Relaxed structures: P212121 BaGeO3(001) on R-3c Al2O3(0001)

3 cells of BaGeO3(001) on 4 of Al2O3(0001), with [100] along [1-210]; the film is strained by +3.4% and −3.8% in the plane and +0.8% along its normal. The learned potential PET-MAD placed the film on the substrate, for up to three pairs of terminations. DFT then relaxed up to 6 Å on each side of the interface, with the rest of the substrate held and the rest of the film rigid, and the same atoms of each slab alone.

The interface (64 Al, 18 Ba, 18 Ge and 150 O atoms), relaxed in r2SCAN+rVV10:
250
Lattice="4.7491 0 0 0 16.4512 0 0 0 48" pbc="T T F"
Al 0.001 2.742 6.562
Al 2.375 6.855 6.562
Al 0.001 10.968 6.562
Al 2.375 15.081 6.562
O 3.249 0.062 6.755
O 0.804 1.268 6.755
O 3.071 2.781 6.754
O 0.875 4.175 6.755
O 3.178 5.381 6.755
O 0.697 6.894 6.754
O 3.249 8.288 6.755
O 0.804 9.494 6.755
O 3.071 11.007 6.754
O 0.875 12.4 6.755
O 3.178 13.606 6.755
O 0.697 15.12 6.754
Al 2.375 1.37 7.637
Al 0 5.483 7.637
Al 2.375 9.595 7.637
Al 0 13.708 7.637
Al 0 0 7.901
Al 2.375 4.112 7.901
Al 0 8.225 7.901
Al 2.375 12.338 7.901
O 1.637 0.089 8.902
O 3.853 1.371 8.902
O 1.634 2.649 8.901
O 4.012 4.202 8.902
O 1.478 5.484 8.902
O 4.009 6.762 8.901
O 1.637 8.315 8.902
O 3.853 9.596 8.902
O 1.634 10.875 8.901
O 4.012 12.427 8.902
O 1.478 13.709 8.902
O 4.009 14.988 8.901
Al 0 2.741 9.776
Al 2.375 6.854 9.776
Al 0 10.967 9.776
Al 2.375 15.079 9.776
Al 2.374 1.371 10.233
Al 0 5.484 10.233
Al 2.374 9.597 10.233
Al 0 13.709 10.233
O 0.727 1.482 11.079
O 3.295 2.742 11.079
O 0.727 4.001 11.079
O 3.102 5.595 11.079
O 0.92 6.855 11.079
O 3.102 8.114 11.079
O 0.727 9.708 11.079
O 3.295 10.967 11.079
O 0.727 12.227 11.079
O 3.102 13.821 11.079
O 0.92 15.08 11.079
O 3.102 16.34 11.079
Al 0 0 11.917
Al 2.375 4.113 11.917
Al 0 8.226 11.917
Al 2.375 12.338 11.917
Al 0 2.742 12.399
Al 2.375 6.855 12.399
Al 0 10.967 12.399
Al 2.375 15.08 12.399
O 1.454 0 13.237
O 4.022 1.26 13.237
O 1.647 2.853 13.237
O 3.829 4.113 13.237
O 1.647 5.372 13.237
O 4.022 6.966 13.237
O 1.454 8.226 13.237
O 4.022 9.485 13.237
O 1.647 11.079 13.237
O 3.829 12.338 13.237
O 1.647 13.598 13.237
O 4.022 15.192 13.237
Al 2.375 1.371 14.075
Al 0 5.484 14.075
Al 2.375 9.596 14.075
Al 0 13.709 14.075
Al 0 0 14.558
Al 2.375 4.113 14.558
Al 0 8.226 14.558
Al 2.375 12.338 14.558
O 3.102 0.111 15.396
O 0.92 1.371 15.396
O 3.102 2.631 15.396
O 0.727 4.224 15.396
O 3.295 5.484 15.396
O 0.727 6.743 15.396
O 3.102 8.337 15.396
O 0.92 9.596 15.396
O 3.102 10.856 15.396
O 0.727 12.45 15.396
O 3.295 13.709 15.396
O 0.727 14.969 15.396
Al 0 2.742 16.234
Al 2.375 6.855 16.234
Al 0 10.967 16.234
Al 2.375 15.08 16.234
Al 2.375 1.371 16.717
Al 0 5.484 16.717
Al 2.375 9.596 16.717
Al 0 13.709 16.717
O 4.022 1.482 17.555
O 1.454 2.742 17.555
O 4.022 4.001 17.555
O 1.647 5.595 17.555
O 3.829 6.855 17.555
O 1.647 8.114 17.555
O 4.022 9.708 17.555
O 1.454 10.967 17.555
O 4.022 12.227 17.555
O 1.647 13.821 17.555
O 3.829 15.08 17.555
O 1.647 16.34 17.555
Al 4.744 0.012 18.394
Al 2.382 4.1 18.413
Al 4.736 8.19 18.415
Al 2.384 12.376 18.44
Al 0.005 10.96 18.716
Al 0.013 2.749 18.891
Al 2.374 6.837 18.898
Al 2.361 15.104 18.898
O 3.267 0.015 19.743
O 0.743 1.26 19.723
O 3.13 2.845 19.729
O 0.921 4.144 19.724
O 0.717 6.973 19.732
O 3.281 8.233 19.732
O 3.086 13.594 19.731
O 0.698 15.165 19.727
O 3.138 5.389 19.756
O 0.714 9.604 19.779
O 3.225 11.038 19.791
O 0.857 12.256 19.772
Al 0.023 5.461 20.738
Al 2.383 1.384 20.753
Al 2.381 9.56 20.813
Al 4.714 13.767 20.793
Al 4.741 0.019 20.971
Al 2.413 4.125 21.02
Al 4.717 8.175 21.045
Al 2.375 12.372 21.116
Al 0.003 10.963 21.176
O 1.7 2.71 21.81
O 1.556 8.314 21.838
O 1.621 10.92 21.838
O 1.477 13.694 21.842
O 1.541 0.093 21.92
O 3.905 1.31 21.934
O 3.999 4.179 21.944
O 1.521 5.454 21.918
O 3.91 9.573 21.875
O 3.99 12.397 21.864
O 3.994 15.08 21.929
O 4.018 6.79 21.954
Al 0.09 2.705 22.386
Al 2.337 6.914 22.423
Al 2.315 15.071 22.407
O 0.417 2.59 24.156
O 2.205 6.962 24.19
O 2.196 15.106 24.213
Ba 4.63 5.458 24.332
Ba 4.622 10.869 24.361
Ba 4.615 16.397 24.369
O 2.187 12.159 24.548
Ge 2.459 13.664 25.214
O 2.392 4.468 25.336
Ge 1.626 2.954 25.375
O 2.132 9.683 25.426
Ge 2.471 8.032 25.534
O 4.16 14.007 25.664
O 2.733 1.644 25.811
O 4.225 7.78 25.84
O 0.454 3.236 26.723
O 1.767 13.79 26.867
O 0.008 0.41 27.048
Ge 4.033 1.969 27.099
O 1.822 7.428 27.09
Ge 0.038 13.385 27.232
O 4.558 11.683 27.27
Ge 0.066 7.588 27.537
Ba 2.196 10.51 28.019
Ba 2.152 4.899 28.201
O 4.449 6.055 28.217
Ba 2.248 16.002 28.216
O 3.232 2.403 28.551
O 4.54 8.939 28.561
O 4.411 14.288 28.651
O 1.922 0.48 30.522
O 1.922 5.964 30.522
O 1.922 11.448 30.522
Ba 4.189 2.155 31.027
Ba 4.189 7.638 31.027
Ba 4.189 13.122 31.027
O 1.9 3.251 31.704
O 1.9 8.735 31.704
O 1.9 14.219 31.704
Ge 1.58 4.93 31.844
Ge 1.58 10.414 31.844
Ge 1.58 15.898 31.844
O 4.536 4.994 32.154
O 4.536 10.478 32.154
O 4.536 15.961 32.154
O 2.16 5.46 33.471
O 2.16 10.944 33.471
O 2.16 16.427 33.471
Ge 3.955 0.04 33.781
Ge 3.955 5.524 33.781
Ge 3.955 11.008 33.781
O 4.273 1.719 33.92
O 4.273 7.202 33.92
O 4.273 12.686 33.92
Ba 1.812 2.816 34.598
Ba 1.812 8.299 34.598
Ba 1.812 13.783 34.598
O 4.297 4.491 35.104
O 4.297 9.975 35.104
O 4.297 15.459 35.104
O 1.942 1.761 36.979
O 1.942 7.245 36.979
O 1.942 12.728 36.979
Ba 4.446 0.087 37.494
Ba 4.446 5.57 37.494
Ba 4.446 11.054 37.494
Ge 2.299 2.79 38.303
O 1.99 4.49 38.251
Ge 2.299 8.274 38.303
O 1.99 9.973 38.251
Ge 2.299 13.757 38.303
O 1.99 15.457 38.251
O 4.088 2.702 38.568
O 4.088 8.186 38.568
O 4.088 13.669 38.568
O 1.709 2.238 39.915
O 1.709 7.722 39.915
O 1.709 13.206 39.915
Ge 4.652 2.235 40.245
Ge 4.652 7.719 40.245
Ge 4.652 13.203 40.245
O 4.345 0.551 40.377
O 4.345 6.035 40.377
O 4.345 11.518 40.377
Ba 2.068 4.886 40.982
Ba 2.068 10.37 40.982
Ba 2.068 15.853 40.982
O 4.337 3.421 41.418
O 4.337 8.904 41.418
O 4.337 14.388 41.418

The strained slab of P212121 BaGeO3(001) alone (18 Ba, 18 Ge and 54 O atoms), relaxed in r2SCAN+rVV10:
90
Lattice="4.7491 0 0 0 16.4512 0 0 0 30.24" pbc="T T F"
O 1.976 1.575 6.498
O 1.976 7.061 6.497
O 1.975 12.542 6.499
Ba 4.446 0.073 6.961
Ba 4.446 5.558 6.961
Ba 4.447 11.04 6.964
O 1.982 4.429 7.572
O 1.982 9.913 7.579
O 1.982 15.396 7.574
Ge 2.288 2.742 7.691
Ge 2.288 8.225 7.693
Ge 2.288 13.708 7.693
O 4.095 2.732 8.02
O 4.096 8.214 8.021
O 4.095 13.698 8.022
O 1.725 2.26 9.36
O 1.726 7.74 9.361
O 1.725 13.227 9.362
Ge 4.687 2.173 9.628
Ge 4.688 7.655 9.63
Ge 4.687 13.14 9.631
O 4.375 0.474 9.677
O 4.375 5.956 9.679
O 4.375 11.441 9.682
Ba 2.084 4.875 10.44
Ba 2.083 10.358 10.441
Ba 2.084 15.843 10.44
O 4.328 3.204 10.95
O 4.33 8.688 10.95
O 4.328 14.174 10.95
O 1.927 0.477 12.83
O 1.927 5.961 12.83
O 1.927 11.445 12.83
Ba 4.194 2.151 13.335
Ba 4.194 7.635 13.335
Ba 4.194 13.119 13.335
O 1.905 3.248 14.012
O 1.905 8.732 14.012
O 1.905 14.216 14.012
Ge 1.585 4.927 14.152
Ge 1.585 10.411 14.152
Ge 1.585 15.894 14.152
O 4.541 4.991 14.461
O 4.541 10.475 14.461
O 4.541 15.958 14.461
O 2.166 5.457 15.779
O 2.166 10.941 15.779
O 2.166 16.424 15.779
Ge 3.96 0.037 16.089
Ge 3.96 5.521 16.089
Ge 3.96 11.005 16.089
O 4.278 1.715 16.227
O 4.278 7.199 16.227
O 4.278 12.683 16.227
Ba 1.818 2.813 16.905
Ba 1.818 8.296 16.905
Ba 1.818 13.78 16.905
O 4.302 4.488 17.411
O 4.302 9.972 17.411
O 4.302 15.455 17.411
O 1.948 1.758 19.287
O 1.948 7.241 19.287
O 1.948 12.725 19.287
Ba 4.452 0.084 19.802
Ba 4.452 5.567 19.802
Ba 4.452 11.051 19.802
Ge 2.305 2.787 20.611
O 1.995 4.487 20.559
Ge 2.305 8.271 20.611
O 1.995 9.97 20.559
Ge 2.305 13.754 20.611
O 1.995 15.454 20.559
O 4.093 2.699 20.876
O 4.093 8.182 20.876
O 4.093 13.666 20.876
O 1.715 2.235 22.223
O 1.715 7.719 22.223
O 1.715 13.203 22.223
Ge 4.657 2.232 22.552
Ge 4.657 7.716 22.552
Ge 4.657 13.2 22.552
O 4.35 0.548 22.684
O 4.35 6.032 22.684
O 4.35 11.515 22.684
Ba 2.074 4.883 23.289
Ba 2.074 10.366 23.289
Ba 2.074 15.85 23.289
O 4.342 3.417 23.726
O 4.342 8.901 23.726
O 4.342 14.385 23.726
